Relaxed crystal structures

MgSiO3 (Pna21), relaxed in r2SCAN0:
{"group": "Pna2_1", "cell": {"a": 5.174, "b": 8.779, "c": 9.107}, "sites": [["Mg", "4a", 0.7195, 0.8471, 0], ["Mg", "4a", 0.2198, 0.0076, 0.0044], ["Si", "4a", 0.0679, 0.8383, 0.2989], ["Si", "4a", 0.3723, 0.839, 0.7034], ["O", "4a", 0.0598, 0.8367, 0.1227], ["O", "4a", 0.1006, 0.9961, 0.3793], ["O", "4a", 0.278, 0.7126, 0.3588], ["O", "4a", 0.3831, 0.8409, 0.8803], ["O", "4a", 0.461, 0.9907, 0.6227], ["O", "4a", 0.0779, 0.7939, 0.6489]]}

CaCO3 (C2), relaxed in r2SCAN0:
{"group": "C2", "cell": {"a": 12.256, "b": 7.181, "c": 9.296, "beta": 115.21}, "sites": [["Ca", "4c", 0.0825, 0.2521, 0.2548], ["Ca", "4c", 0.4346, 0.206, 0.255], ["Ca", "4c", 0.7603, 0.25, 0.2412], ["C", "2a", 0, 0.9358, 0], ["C", "4c", 0.1875, 0.3877, 0.0147], ["C", "2b", 0, 0.03, 0.5], ["C", "4c", 0.8081, 0.5889, 0.4823], ["O", "2a", 0, 0.1134, 0], ["O", "4c", 0.0486, 0.8496, 0.1329], ["O", "4c", 0.2795, 0.2967, 0.0244], ["O", "4c", 0.181, 0.4475, 0.1391], ["O", "4c", 0.1037, 0.4156, 0.8752], ["O", "2b", 0, 0.8524, 0.5], ["O", "4c", 0.0418, 0.1156, 0.633], ["O", "4c", 0.7309, 0.6799, 0.5114], ["O", "4c", 0.9017, 0.524, 0.5944], ["O", "4c", 0.788, 0.5656, 0.336]]}

BeCO3 (P3121), relaxed in r2SCAN0:
{"group": "P3_121", "cell": {"a": 4.3, "c": 7.978}, "sites": [["Be", "3a", 0.1414, 0, "1/3"], ["C", "3b", 0.4439, 0, "5/6"], ["O", "3b", 0.1385, 0, "5/6"], ["O", "6c", 0.1932, 0.6789, 0.2711]]}

BeCO3 (R3), relaxed in r2SCAN0:
{"group": "R3", "cell": {"a": 4.467, "c": 9.795}, "sites": [["Be", "3a", 0, 0, 0], ["C", "3a", 0, 0, 0.3385], ["O", "9b", 0.305, 0.3698, 0.0045]]}

BeCO3 (Ama2), relaxed in r2SCAN0:
{"group": "Ama2", "cell": {"a": 5.596, "b": 6.042, "c": 6.009}, "sites": [["Be", "4a", 0, 0, 0], ["C", "4b", 0.25, 0.2806, 0.2189], ["O", "4b", 0.25, 0.9402, 0.8661], ["O", "8c", 0.0517, 0.2105, 0.154]]}

BeCO3 (Pma2), relaxed in r2SCAN0:
{"group": "Pma2", "cell": {"a": 11.022, "b": 4.268, "c": 4.269}, "sites": [["Be", "4d", 0.1231, 0.1047, 0.192], ["C", "2a", 0, 0, 0.6927], ["C", "2c", 0.25, 0.6022, 0.1272], ["O", "2a", 0, 0, -0.0007], ["O", "4d", 0.098, 0.0585, 0.5581], ["O", "2c", 0.25, 0.9085, 0.1193], ["O", "4d", 0.1493, 0.467, 0.1307]]}

BeCO3 (Aem2), relaxed in r2SCAN0:
{"group": "Aem2", "cell": {"a": 4.256, "b": 11.164, "c": 8.537}, "sites": [["Be", "8d", 0.0752, 0.1244, 0.096], ["C", "4a", 0, 0, 0.3452], ["C", "4c", 0.5751, 0.25, 0.065], ["O", "4a", 0, 0, -0.0016], ["O", "8d", 0.01, 0.0992, 0.2776], ["O", "4c", 0.8818, 0.25, 0.0587], ["O", "8d", 0.4397, 0.1506, 0.0677]]}
